Relaxed point defects in MgMoO4 (C2/m)

Each is one defect in a periodic cell, named by the atoms that it adds and removes. Nearby atoms may have rearranged, and its site needn't be the most stable one. Unless it was free, the lattice is the bulk crystal's, which may come from another functional.

Mo in place of one Mg atom (Mg15Mo17O64, charge +4), loosely relaxed in r2SCAN:
96
Lattice="-8.2762 0 -6.6548 2.0125 -9.2765 -6.7479 -2.0125 -9.2765 6.7479" pbc="T T T"
O -6.285 -10.636 -11.369
O -6.286 -7.921 -11.37
Mo -4.92 -9.277 -11.06
O -6.059 -12.539 -9.339
O -5.47 -9.278 -9.264
O -6.06 -6.015 -9.343
Mo -5.357 -9.276 -7.357
O -4.501 -13.923 -6.962
O -4.468 -10.682 -6.969
O 0.638 -9.276 -7.004
O -4.471 -7.869 -6.972
O -4.502 -4.634 -6.963
Mg -3.131 -12.274 -6.649
Mg -3.13 -6.279 -6.649
O -6.918 -15.425 -6.538
O -6.917 -3.129 -6.538
O -6.966 -12.529 -6.383
O -1.812 -10.709 -6.395
O -6.858 -9.277 -6.383
O -1.816 -7.848 -6.396
O -6.969 -6.024 -6.38
Mo -6.094 -13.985 -6.026
Mo -0.922 -9.277 -6.008
Mo -6.093 -4.57 -6.025
O -3.348 -15.37 -4.641
O -3.322 -12.545 -4.643
O -8.442 -10.683 -4.584
O -8.442 -7.871 -4.586
O -3.322 -6.009 -4.643
O -3.351 -3.183 -4.647
O -5.878 -14.135 -4.279
Mg -1.779 -13.914 -4.292
O -0.519 -9.276 -4.263
Mg -1.781 -4.638 -4.294
O -5.878 -4.418 -4.278
Mg -6.894 -9.277 -4.246
O -5.599 -17.263 -4.069
O -5.344 -10.611 -4.092
O -5.343 -7.944 -4.093
O -5.599 -1.291 -4.067
O -0.283 -12.495 -4.003
O -0.285 -6.06 -4.002
Mo -4.191 -16.206 -3.344
Mo -4.12 -11.585 -3.343
Mo 0.979 -11.547 -3.335
Mo -4.12 -6.97 -3.343
Mo 0.979 -7.009 -3.337
Mo -4.19 -2.352 -3.343
O -3.029 -17.253 -2.658
O -3.029 -1.304 -2.658
O -8.074 -12.61 -2.592
O -2.851 -10.629 -2.641
O -2.849 -7.925 -2.642
O -8.073 -5.944 -2.594
O -2.395 -14.104 -2.364
Mg -6.508 -13.865 -2.362
Mg -1.367 -9.278 -2.352
Mg -6.508 -4.69 -2.362
O -2.402 -4.438 -2.367
O -7.41 -9.277 -2.294
O -4.974 -15.379 -1.992
O -4.963 -12.5 -2.034
O 0.293 -10.663 -1.961
O 0.294 -7.891 -1.961
O -4.961 -6.054 -2.034
O -4.979 -3.174 -1.991
Mo -2.191 -13.935 -0.624
Mo -7.245 -9.276 -0.575
Mo -2.193 -4.618 -0.628
O -1.345 -12.462 -0.3
O -1.347 -6.092 -0.313
O -1.334 -9.277 -0.24
Mg -0.052 -16.817 -0.104
O -6.424 -10.699 -0.066
O -6.424 -7.851 -0.067
Mg -0.053 -1.739 -0.103
O -1.345 -15.337 -0.042
Mg -5.09 -12.265 -0.008
Mg -5.089 -6.289 -0.007
O -1.344 -3.219 -0.04
Mg -0.03 -10.994 0.066
Mg -0.032 -7.56 0.065
O -3.808 -10.72 0.191
O -3.808 -7.835 0.191
O -3.789 -13.909 0.3
O -3.789 -4.646 0.3
O -8.88 -9.277 0.475
Mo -2.962 -9.277 0.648
O -2.805 -9.277 2.398
O -2.242 -12.6 2.586
O -2.241 -5.954 2.584
Mo -1.023 -11.62 3.342
Mo -1.023 -6.934 3.341
Mg -3.332 -9.278 4.321
O -1.846 -10.699 4.677
O -1.845 -7.854 4.675

Mo in place of one Mg atom (Mg15Mo17O64, charge +2, atomic moments summing to 1.9 μB), loosely relaxed in r2SCAN:
96
Lattice="-8.2762 0 -6.6548 2.0125 -9.2765 -6.7479 -2.0125 -9.2765 6.7479" pbc="T T T"
O -6.338 -10.666 -11.372
O -6.338 -7.889 -11.372
Mo -4.942 -9.277 -11.051
O -6.056 -12.563 -9.32
O -6.057 -5.991 -9.323
O -5.468 -9.278 -9.107
Mo -5.3 -9.276 -7.31
O -4.498 -13.917 -6.956
O 0.643 -9.277 -7.01
O -4.498 -4.637 -6.957
O -4.44 -10.707 -6.882
O -4.443 -7.843 -6.886
Mg -3.125 -12.267 -6.671
Mg -3.125 -6.287 -6.671
Mg -8.281 -10.951 -6.619
Mg -8.28 -7.603 -6.619
O -6.942 -15.377 -6.502
O -6.95 -12.484 -6.456
O -1.8 -10.718 -6.462
O -1.802 -7.838 -6.463
O -6.951 -6.068 -6.455
O -6.94 -3.176 -6.503
O -6.888 -9.277 -6.406
Mo -6.099 -13.934 -6.033
Mo -0.931 -9.277 -6.05
Mo -6.098 -4.619 -6.033
O -3.35 -15.356 -4.642
O -3.317 -12.524 -4.649
O -8.449 -10.691 -4.6
O -8.449 -7.863 -4.601
O -3.317 -6.03 -4.648
O -3.35 -3.199 -4.643
O -5.909 -13.984 -4.284
Mg -1.791 -13.917 -4.3
Mg -6.908 -9.277 -4.26
O -0.615 -9.276 -4.302
O -5.909 -4.569 -4.284
Mg -1.792 -4.636 -4.301
O -0.247 -12.528 -4.068
O -5.363 -10.618 -4.061
O -5.362 -7.938 -4.061
O -0.248 -6.028 -4.07
O -5.51 -17.226 -4.046
O -5.509 -1.329 -4.046
Mo -4.177 -16.233 -3.327
Mo -4.131 -11.597 -3.333
Mo 0.99 -11.571 -3.348
Mo -4.13 -6.958 -3.333
Mo 0.99 -6.983 -3.349
Mo -4.177 -2.323 -3.328
O -2.971 -17.242 -2.632
O -8.061 -12.591 -2.572
O -2.875 -10.623 -2.629
O -2.874 -7.93 -2.629
O -8.062 -5.962 -2.575
O -2.971 -1.313 -2.633
O -2.371 -13.97 -2.36
Mg -1.371 -9.277 -2.383
O -2.374 -4.581 -2.361
Mg -6.498 -13.879 -2.347
O -7.467 -9.277 -2.319
Mg -6.498 -4.675 -2.347
O -4.963 -15.342 -1.999
O -4.962 -12.498 -2.008
O 0.219 -10.688 -2.011
O 0.22 -7.865 -2.012
O -4.962 -6.057 -2.009
O -4.965 -3.212 -1.998
Mo -2.178 -13.915 -0.616
Mo -7.282 -9.277 -0.587
Mo -2.178 -4.638 -0.616
O -1.353 -9.276 -0.254
O -1.322 -12.465 -0.214
O -1.323 -6.09 -0.217
Mg -0.014 -16.854 -0.078
O -1.335 -15.354 -0.127
O -6.448 -10.712 -0.104
O -6.45 -7.84 -0.105
O -1.334 -3.201 -0.127
Mg -0.013 -1.701 -0.078
Mg -5.125 -12.257 0.028
Mg -5.125 -6.297 0.028
O -3.816 -10.722 0.209
O -3.817 -7.833 0.206
O -3.78 -13.907 0.306
O -8.922 -9.277 0.335
O -3.78 -4.648 0.305
Mo -2.966 -9.277 0.652
O -2.788 -9.274 2.4
O -2.246 -12.599 2.622
O -2.247 -5.957 2.62
Mo -1.016 -11.612 3.352
Mo -1.017 -6.942 3.351
Mg -3.348 -9.277 4.328
O -1.849 -10.698 4.672
O -1.848 -7.856 4.672

Mo in place of one Mg atom (Mg15Mo17O64, atomic moments summing to 1.8 μB), loosely relaxed in r2SCAN:
96
Lattice="-8.2762 0 -6.6548 2.0125 -9.2765 -6.7479 -2.0125 -9.2765 6.7479" pbc="T T T"
O -6.429 -10.687 -11.381
O -6.429 -7.868 -11.382
Mo -4.896 -9.278 -11.024
O -6.048 -12.58 -9.332
O -6.046 -5.974 -9.335
O -5.362 -9.282 -9.08
Mo -5.275 -9.277 -7.287
O -4.507 -13.928 -6.95
O 0.639 -9.278 -7.01
O -4.507 -4.626 -6.951
O -4.475 -10.751 -6.826
O -4.476 -7.801 -6.833
Mg -3.141 -12.26 -6.693
Mg -8.254 -10.927 -6.652
Mg -8.253 -7.627 -6.653
Mg -3.14 -6.294 -6.693
O -6.953 -15.38 -6.471
O -6.964 -12.494 -6.482
O -1.815 -10.723 -6.508
O -1.815 -7.833 -6.507
O -6.965 -6.058 -6.483
O -6.952 -3.172 -6.472
O -6.916 -9.278 -6.395
Mo -0.958 -9.278 -6.082
Mo -6.104 -13.93 -6.03
Mo -6.104 -4.623 -6.031
O -3.311 -15.355 -4.668
O -3.323 -12.514 -4.652
O -3.323 -6.04 -4.652
O -3.31 -3.2 -4.668
O -8.45 -10.699 -4.609
O -8.449 -7.856 -4.61
O -5.914 -13.921 -4.285
Mg -1.806 -13.934 -4.311
Mg -6.915 -9.278 -4.278
O -0.724 -9.278 -4.336
O -5.914 -4.632 -4.285
Mg -1.806 -4.62 -4.311
O -0.27 -12.553 -4.106
O -0.269 -6 -4.108
O -5.431 -17.221 -4.005
O -5.375 -10.618 -4.033
O -5.374 -7.937 -4.034
O -5.431 -1.335 -4.008
Mo 0.985 -11.6 -3.383
Mo 0.986 -6.954 -3.385
Mo -4.136 -16.226 -3.304
Mo -9.277 -11.603 -3.29
Mo -4.133 -11.601 -3.325
Mo -9.278 -6.952 -3.291
Mo -4.134 -6.953 -3.325
Mo -4.136 -2.329 -3.304
O -2.885 -17.215 -2.603
O -8.039 -12.578 -2.56
O -2.881 -10.621 -2.622
O -2.881 -7.933 -2.622
O -8.04 -5.976 -2.563
O -2.885 -1.338 -2.605
O -2.375 -13.914 -2.365
Mg -1.345 -9.277 -2.398
O -2.378 -4.636 -2.365
Mg -6.487 -13.915 -2.341
O -7.486 -9.277 -2.327
Mg -6.488 -4.638 -2.341
O -4.982 -15.33 -1.979
O -4.96 -12.495 -1.994
O 0.21 -10.683 -2.044
O 0.213 -7.871 -2.045
O -4.961 -6.059 -1.994
O -4.985 -3.223 -1.98
Mo -2.179 -13.899 -0.621
Mo -7.308 -9.277 -0.586
Mo -2.179 -4.654 -0.622
O -1.361 -9.276 -0.267
O -1.325 -15.343 -0.173
O -1.324 -12.453 -0.193
O -1.324 -6.102 -0.197
O -1.324 -3.212 -0.173
O -6.471 -10.72 -0.116
O -6.473 -7.833 -0.115
Mg -0.021 -16.878 -0.043
Mg -0.022 -1.675 -0.043
Mg -5.144 -12.248 0.052
Mg -5.145 -6.305 0.052
O -3.816 -10.72 0.207
O -3.818 -7.834 0.204
O -3.776 -13.907 0.299
O -8.95 -9.278 0.311
O -3.776 -4.648 0.299
Mo -2.963 -9.276 0.649
O -2.761 -9.274 2.394
O -2.238 -5.962 2.65
O -2.237 -12.593 2.652
Mg -3.363 -9.277 4.328
O -1.829 -10.691 4.684
O -1.829 -7.862 4.685

Mo in place of one Mg atom (Mg15Mo17O64, charge -2), loosely relaxed in r2SCAN:
96
Lattice="-8.2762 0 -6.6548 2.0125 -9.2765 -6.7479 -2.0125 -9.2765 6.7479" pbc="T T T"
O -6.415 -10.657 -11.346
O -6.407 -7.89 -11.332
Mo -4.806 -9.274 -11.028
O -6.043 -12.576 -9.334
O -6.049 -5.95 -9.333
O -5.314 -9.275 -9.113
Mo -5.287 -9.272 -7.321
O -4.518 -13.918 -6.952
O 0.651 -9.266 -6.987
O -4.515 -4.621 -6.952
O -4.491 -10.762 -6.834
O -4.483 -7.787 -6.835
Mg -8.272 -16.897 -6.652
Mg -3.158 -12.235 -6.723
Mg -8.255 -10.913 -6.68
Mg -8.251 -7.626 -6.678
Mg -3.159 -6.305 -6.724
Mg -8.274 -1.648 -6.657
O -6.982 -12.493 -6.508
O -1.818 -10.716 -6.524
O -1.817 -7.821 -6.524
O -6.967 -6.06 -6.495
O -6.958 -15.371 -6.441
O -6.952 -9.271 -6.415
O -6.967 -3.181 -6.45
Mo -0.966 -9.269 -6.095
Mo -6.108 -13.913 -6.029
Mo -6.105 -4.629 -6.028
O -3.299 -15.336 -4.699
O -3.328 -12.497 -4.662
O -3.332 -6.045 -4.663
O -3.288 -3.205 -4.697
O -8.458 -10.703 -4.632
O -8.456 -7.837 -4.628
O -5.924 -13.854 -4.285
Mg -1.812 -13.933 -4.328
Mg -6.932 -9.271 -4.31
O -0.763 -9.27 -4.349
O -5.917 -4.677 -4.283
Mg -1.808 -4.61 -4.327
O -0.296 -12.538 -4.162
O -0.295 -6.005 -4.178
O -5.404 -17.22 -3.988
O -5.392 -10.611 -4.03
O -5.397 -7.928 -4.027
O -5.406 -1.334 -3.995
Mo 0.974 -11.606 -3.4
Mo 0.974 -6.928 -3.4
Mo -4.096 -16.224 -3.29
Mo -9.263 -11.582 -3.277
Mo -4.143 -11.596 -3.331
Mo -9.266 -6.953 -3.278
Mo -4.148 -6.943 -3.331
Mo -4.093 -2.319 -3.291
O -2.819 -17.196 -2.57
O -8.015 -12.549 -2.551
O -2.892 -10.61 -2.628
O -2.899 -7.931 -2.629
O -8.022 -5.975 -2.556
O -2.826 -1.334 -2.573
O -2.367 -13.906 -2.374
O -7.528 -9.279 -2.369
Mg -1.337 -9.267 -2.407
O -2.372 -4.641 -2.373
Mg -6.483 -13.94 -2.339
Mg -6.484 -4.593 -2.339
O 0.171 -10.687 -2.054
O 0.167 -7.847 -2.055
O -5.004 -15.315 -1.975
O -4.954 -12.489 -1.992
O -4.96 -6.05 -1.992
O -5.004 -3.223 -1.973
Mo -2.177 -13.909 -0.627
Mo -7.315 -9.275 -0.613
Mo -2.179 -4.631 -0.627
O -1.382 -9.267 -0.275
O -1.306 -15.347 -0.188
O -1.336 -12.456 -0.185
O -1.322 -6.077 -0.182
O -1.32 -3.184 -0.195
O -6.487 -10.739 -0.139
O -6.494 -7.806 -0.14
Mg -5.161 -12.239 0.059
Mg -5.168 -6.304 0.058
O -3.816 -10.717 0.214
O -3.822 -7.823 0.209
O -3.773 -13.912 0.285
O -8.955 -9.28 0.293
O -3.774 -4.633 0.286
Mo -2.97 -9.268 0.655
O -2.744 -9.265 2.4
O -2.218 -12.592 2.681
O -2.228 -5.954 2.677
Mg -3.355 -9.267 4.344
O -1.821 -10.683 4.7
O -1.815 -7.852 4.705

Mo in place of one Mg atom (Mg15Mo17O64, charge -1, atomic moments summing to 1 μB), loosely relaxed in r2SCAN:
96
Lattice="-8.2762 0 -6.6548 2.0125 -9.2765 -6.7479 -2.0125 -9.2765 6.7479" pbc="T T T"
O -6.431 -10.674 -11.36
O -6.43 -7.882 -11.361
Mo -4.851 -9.28 -11.027
O -6.043 -12.578 -9.33
O -6.044 -5.974 -9.332
O -5.333 -9.28 -9.104
Mo -5.271 -9.277 -7.297
O -4.511 -13.93 -6.95
O 0.637 -9.277 -6.998
O -4.511 -4.623 -6.951
O -4.498 -10.777 -6.838
O -4.501 -7.774 -6.843
Mg -3.152 -12.253 -6.71
Mg -8.247 -10.92 -6.661
Mg -8.246 -7.634 -6.662
Mg -3.152 -6.301 -6.71
O -6.957 -15.384 -6.463
O -6.976 -12.502 -6.482
O -1.824 -10.724 -6.509
O -1.826 -7.831 -6.508
O -6.975 -6.051 -6.482
O -6.956 -3.169 -6.464
O -6.931 -9.278 -6.396
Mo -0.97 -9.278 -6.085
Mo -6.107 -13.932 -6.03
Mo -6.106 -4.621 -6.03
O -3.291 -15.35 -4.683
O -3.328 -12.511 -4.657
O -3.328 -6.044 -4.657
O -3.287 -3.204 -4.684
O -8.453 -10.701 -4.609
O -8.451 -7.852 -4.61
O -5.913 -13.911 -4.285
Mg -1.804 -13.932 -4.319
Mg -6.92 -9.277 -4.286
O -0.751 -9.278 -4.34
O -5.912 -4.643 -4.285
Mg -1.804 -4.622 -4.319
O -0.288 -12.545 -4.136
O -0.285 -6.008 -4.137
O -5.41 -17.217 -4.01
O -5.382 -10.62 -4.029
O -5.381 -7.936 -4.029
O -5.411 -1.343 -4.012
Mo 0.976 -11.606 -3.386
Mo 0.978 -6.948 -3.388
Mo -4.11 -16.226 -3.307
Mo -9.269 -11.601 -3.279
Mo -4.137 -11.604 -3.327
Mo -9.269 -6.952 -3.281
Mo -4.138 -6.951 -3.327
Mo -4.109 -2.33 -3.307
O -2.856 -17.206 -2.573
O -8.026 -12.575 -2.556
O -2.888 -10.621 -2.623
O -2.888 -7.934 -2.623
O -8.028 -5.977 -2.558
O -2.856 -1.347 -2.575
O -2.367 -13.902 -2.369
Mg -1.339 -9.278 -2.398
O -2.371 -4.646 -2.37
Mg -6.481 -13.945 -2.339
O -7.491 -9.277 -2.328
Mg -6.483 -4.608 -2.34
O -4.988 -15.338 -1.974
O -4.959 -12.499 -1.994
O 0.186 -10.69 -2.043
O 0.19 -7.866 -2.045
O -4.96 -6.055 -1.995
O -4.991 -3.215 -1.974
Mo -2.177 -13.9 -0.623
Mo -7.308 -9.277 -0.579
Mo -2.178 -4.653 -0.625
O -1.372 -9.276 -0.265
O -1.317 -15.342 -0.18
O -1.329 -12.452 -0.182
O -1.328 -6.103 -0.191
O -1.317 -3.212 -0.182
O -6.48 -10.733 -0.116
O -6.482 -7.819 -0.116
Mg -0.02 -16.89 -0.021
Mg -0.02 -1.664 -0.02
Mg -5.149 -12.249 0.054
Mg -5.15 -6.304 0.054
O -3.818 -10.721 0.206
O -3.82 -7.833 0.204
O -3.775 -13.91 0.291
O -8.964 -9.277 0.303
O -3.775 -4.646 0.29
Mo -2.968 -9.276 0.653
O -2.762 -9.274 2.399
O -2.226 -12.598 2.667
O -2.228 -5.958 2.663
Mg -3.368 -9.276 4.34
O -1.823 -10.692 4.694
O -1.824 -7.859 4.694

Mo in place of one Mg atom (Mg15Mo17O64, charge +1, atomic moments summing to 2.8 μB), loosely relaxed in r2SCAN:
96
Lattice="-8.2762 0 -6.6548 2.0125 -9.2765 -6.7479 -2.0125 -9.2765 6.7479" pbc="T T T"
O -6.416 -10.683 -11.368
O -6.416 -7.871 -11.369
Mo -4.906 -9.277 -11.034
O -6.059 -12.58 -9.32
O -6.059 -5.974 -9.321
O -5.424 -9.279 -9.087
Mo -5.296 -9.277 -7.3
O -4.502 -13.921 -6.953
O 0.642 -9.277 -7.006
O -4.502 -4.633 -6.953
O -4.448 -10.714 -6.856
O -4.45 -7.837 -6.859
Mg -3.129 -12.263 -6.685
Mg -3.129 -6.29 -6.684
Mg -8.275 -10.946 -6.64
Mg -8.275 -7.608 -6.641
O -6.949 -15.378 -6.495
O -6.957 -12.486 -6.457
O -1.807 -10.722 -6.483
O -1.809 -7.834 -6.484
O -6.957 -6.067 -6.456
O -6.948 -3.175 -6.496
O -6.901 -9.277 -6.407
Mo -0.947 -9.277 -6.064
Mo -6.102 -13.935 -6.032
Mo -6.101 -4.618 -6.032
O -3.322 -15.353 -4.658
O -3.323 -12.519 -4.652
O -3.323 -6.036 -4.651
O -3.322 -3.201 -4.659
O -8.453 -10.691 -4.609
O -8.453 -7.863 -4.609
O -5.907 -13.969 -4.286
Mg -1.795 -13.926 -4.308
Mg -6.916 -9.277 -4.269
O -0.691 -9.277 -4.318
O -5.906 -4.584 -4.286
Mg -1.795 -4.628 -4.308
O -0.266 -12.546 -4.088
O -5.373 -10.617 -4.05
O -5.372 -7.939 -4.05
O -0.266 -6.009 -4.089
O -5.435 -17.207 -4.031
O -5.435 -1.348 -4.032
Mo 0.983 -11.592 -3.367
Mo 0.983 -6.962 -3.368
Mo -4.142 -16.223 -3.316
Mo -4.134 -11.597 -3.331
Mo -4.134 -6.957 -3.331
Mo -4.142 -2.331 -3.316
O -2.922 -17.225 -2.606
O -8.04 -12.577 -2.571
O -2.882 -10.622 -2.625
O -2.881 -7.932 -2.624
O -8.041 -5.977 -2.573
O -2.922 -1.329 -2.607
O -2.377 -13.954 -2.367
Mg -1.357 -9.277 -2.388
O -2.378 -4.596 -2.368
Mg -6.493 -13.905 -2.345
O -7.484 -9.277 -2.328
Mg -6.493 -4.648 -2.346
O -4.97 -15.34 -1.986
O -4.961 -12.498 -2.005
O 0.213 -10.685 -2.029
O 0.214 -7.869 -2.029
O -4.961 -6.056 -2.005
O -4.972 -3.214 -1.986
Mo -2.182 -13.91 -0.622
Mo -7.296 -9.277 -0.593
Mo -2.182 -4.643 -0.623
O -1.358 -9.277 -0.257
O -1.327 -12.46 -0.212
O -1.327 -6.094 -0.215
O -1.332 -15.347 -0.149
O -6.456 -10.713 -0.122
O -6.457 -7.839 -0.122
O -1.33 -3.207 -0.148
Mg -0.022 -16.867 -0.049
Mg -5.133 -12.255 0.038
Mg -5.133 -6.299 0.038
Mg -0.022 -1.687 -0.048
O -3.817 -10.72 0.207
O -3.818 -7.834 0.206
O -3.78 -13.907 0.301
O -8.927 -9.277 0.333
O -3.779 -4.648 0.3
Mo -2.966 -9.277 0.654
O -2.782 -9.275 2.4
O -2.236 -12.595 2.639
O -2.237 -5.96 2.638
Mo -1.005 -11.604 3.36
Mo -1.006 -6.951 3.359
Mg -3.357 -9.277 4.336
O -1.835 -10.695 4.684
O -1.835 -7.858 4.684

Mo in place of one Mg atom (Mg15Mo17O64, charge +3, atomic moments summing to 0.9 μB), loosely relaxed in r2SCAN:
96
Lattice="-8.2762 0 -6.6548 2.0125 -9.2765 -6.7479 -2.0125 -9.2765 6.7479" pbc="T T T"
O -6.398 -7.858 -11.567
O -6.464 -10.697 -11.357
Mg -4.855 -9.374 -10.983
O -6.038 -6.093 -9.368
O -6.032 -12.612 -9.315
O -5.702 -9.001 -9.182
Mo -5.358 -9.214 -7.434
O -4.476 -10.681 -7.153
O 0.661 -9.222 -6.978
O -4.469 -4.623 -6.966
O -4.545 -13.905 -6.938
O -4.462 -7.833 -6.921
Mo -8.272 -16.881 -6.657
Mg -3.141 -12.197 -6.708
Mg -8.274 -10.898 -6.657
Mg -8.274 -7.542 -6.655
Mg -3.168 -6.287 -6.707
Mg -8.272 -1.738 -6.658
O -6.93 -6.045 -6.557
O -6.965 -15.483 -6.543
O -6.971 -12.501 -6.475
O -1.801 -7.786 -6.503
O -6.895 -9.27 -6.436
O -6.907 -3.164 -6.449
O -1.838 -10.642 -6.328
Mo -6.121 -13.93 -6.058
Mo -0.955 -9.197 -6.001
Mo -6.072 -4.631 -6.044
O -3.345 -12.511 -4.654
O -8.364 -7.807 -4.68
O -3.279 -6.066 -4.668
O -3.316 -3.264 -4.67
O -3.31 -15.355 -4.633
O -8.454 -10.706 -4.594
O -5.959 -13.966 -4.339
Mg -1.8 -13.926 -4.327
Mg -6.876 -9.269 -4.298
O -0.632 -9.039 -4.273
O -5.89 -4.698 -4.299
Mg -1.786 -4.67 -4.28
O -5.374 -17.261 -4.069
O -0.235 -12.633 -4.088
O -5.391 -10.617 -4.05
O -5.354 -7.929 -4.064
O -0.157 -6.056 -4.081
O -5.377 -1.405 -4.057
Mo 0.999 -11.638 -3.379
Mo -4.135 -16.287 -3.329
Mo -9.27 -11.64 -3.28
Mo -4.134 -11.578 -3.331
Mo -9.261 -7.09 -3.329
Mo 0.99 -7.094 -3.329
Mo -4.136 -6.939 -3.329
Mo -4.135 -2.383 -3.33
O -2.893 -17.256 -2.586
O -8.035 -12.632 -2.567
O -2.878 -10.616 -2.613
O -2.917 -7.929 -2.594
O -8.111 -6.05 -2.582
O -2.896 -1.401 -2.605
Mg -1.394 -9.266 -2.359
O -7.629 -9.047 -2.383
Mg -6.484 -4.666 -2.379
O -2.377 -4.702 -2.36
O -2.313 -13.968 -2.322
Mg -6.47 -13.924 -2.333
O 0.182 -10.704 -2.065
O -4.962 -15.354 -2.026
O -4.924 -12.51 -2.005
O 0.092 -7.803 -1.974
O -4.994 -6.066 -1.99
O -4.95 -3.264 -1.989
Mo -7.312 -9.2 -0.654
Mo -2.15 -13.93 -0.602
Mo -2.197 -4.63 -0.614
O -6.428 -10.643 -0.322
O -1.302 -12.499 -0.188
O -1.375 -9.267 -0.222
O -6.472 -7.786 -0.152
O -1.366 -3.161 -0.212
O -1.299 -15.481 -0.118
O -1.337 -6.041 -0.095
Mg -5.128 -12.198 0.049
Mg -5.103 -6.287 0.048
O -3.724 -13.911 0.28
O -8.932 -9.228 0.318
O -3.811 -7.835 0.258
O -3.801 -4.624 0.307
O -3.792 -10.684 0.49
Mo -2.915 -9.215 0.773
O -2.575 -9.001 2.521
O -2.236 -12.618 2.655
O -2.234 -6.092 2.708
Mg -3.416 -9.374 4.323
O -1.811 -10.698 4.696
O -1.865 -7.859 4.906

One interstitial Mo atom (Mg16Mo17O64, charge +4), loosely relaxed in r2SCAN:
97
Lattice="-8.2762 0 -6.6548 2.0125 -9.2765 -6.7479 -2.0125 -9.2765 6.7479" pbc="T T T"
O -6.446 -10.75 -11.361
O -6.376 -7.847 -11.296
Mg -4.895 -9.304 -10.993
O -6.078 -12.657 -9.278
O -6.113 -5.917 -9.232
O -5.509 -9.326 -9.065
Mo -5.313 -9.328 -7.33
O 0.669 -9.246 -6.982
O -4.494 -4.614 -6.969
O -4.459 -13.869 -6.916
O -4.424 -10.745 -6.891
O -4.525 -7.849 -6.858
Mg -3.122 -6.374 -6.782
Mg -3.098 -12.207 -6.642
O -1.74 -10.752 -6.588
O -1.835 -7.864 -6.562
Mg -8.267 -16.849 -6.521
O -6.927 -15.32 -6.541
O -6.941 -12.438 -6.441
O -6.942 -9.376 -6.427
O -6.946 -6.229 -6.405
O -7.093 -3.277 -6.444
Mo -0.959 -9.283 -6.103
Mo -6.042 -4.579 -6.096
Mo -6.097 -13.888 -6.025
O -8.236 -7.8 -4.758
O -3.328 -15.318 -4.653
O -8.654 -10.741 -4.661
O -3.338 -6.113 -4.73
O -3.295 -12.424 -4.609
O -3.369 -3.325 -4.646
Mo -6.73 -6.509 -4.48
O -0.781 -9.304 -4.364
Mg -1.719 -4.638 -4.415
O -5.927 -13.929 -4.288
Mg -1.861 -13.878 -4.262
Mg -7.048 -9.597 -4.322
O -0.198 -12.679 -4.172
O -6.065 -4.66 -4.174
O -5.408 -7.555 -4.075
O -0.239 -6.004 -4.14
O -5.42 -1.426 -4.068
O -5.319 -17.275 -4.042
O -5.322 -10.471 -4.009
Mo 0.992 -11.669 -3.403
Mo 1.007 -6.941 -3.375
Mo -4.108 -2.3 -3.358
Mo -4.138 -16.236 -3.319
Mo -4.126 -11.523 -3.287
Mo -3.71 -6.569 -3.063
O -7.974 -6.148 -2.994
O -2.819 -1.291 -2.787
O -2.862 -17.169 -2.592
O -8.028 -12.508 -2.511
O -2.914 -10.57 -2.493
Mg -1.301 -9.364 -2.455
O -2.833 -7.918 -2.519
O -2.376 -13.964 -2.352
Mg -6.491 -13.898 -2.386
O -7.651 -9.213 -2.423
O -2.518 -5.119 -2.448
Mg -6.454 -4.439 -2.187
O 0.137 -10.773 -2.092
O 0.129 -7.891 -2.108
O -5.011 -15.336 -2.022
O -4.959 -12.457 -2.001
O -5.024 -6.056 -1.951
O -4.787 -3.239 -1.966
Mo -7.352 -9.283 -0.66
Mo -2.187 -13.958 -0.612
Mo -2.216 -4.708 -0.632
O -1.378 -3.226 -0.477
O -6.438 -10.708 -0.267
O -1.417 -9.264 -0.276
O -1.366 -12.504 -0.153
O -6.492 -7.85 -0.223
Mg -0.004 -7.735 -0.168
O -1.346 -15.386 -0.119
Mg -0.038 -11.027 -0.065
O -1.277 -6.041 -0.077
Mg -0.046 -1.614 0.001
Mg -5.068 -12.181 0.05
Mg -5.244 -6.331 0.116
O -3.813 -13.914 0.281
O -8.896 -9.301 0.331
O -3.792 -7.813 0.268
O -3.729 -4.673 0.333
O -3.78 -10.623 0.679
Mo -2.872 -9.165 0.793
O -2.389 -8.77 2.545
O -2.335 -6.046 2.698
O -2.33 -12.626 2.85
Mo -1.252 -7.196 3.302
Mo -1.055 -11.612 3.434
Mg -3.411 -9.245 4.435
O -1.854 -10.613 4.701
O -1.82 -7.691 4.856
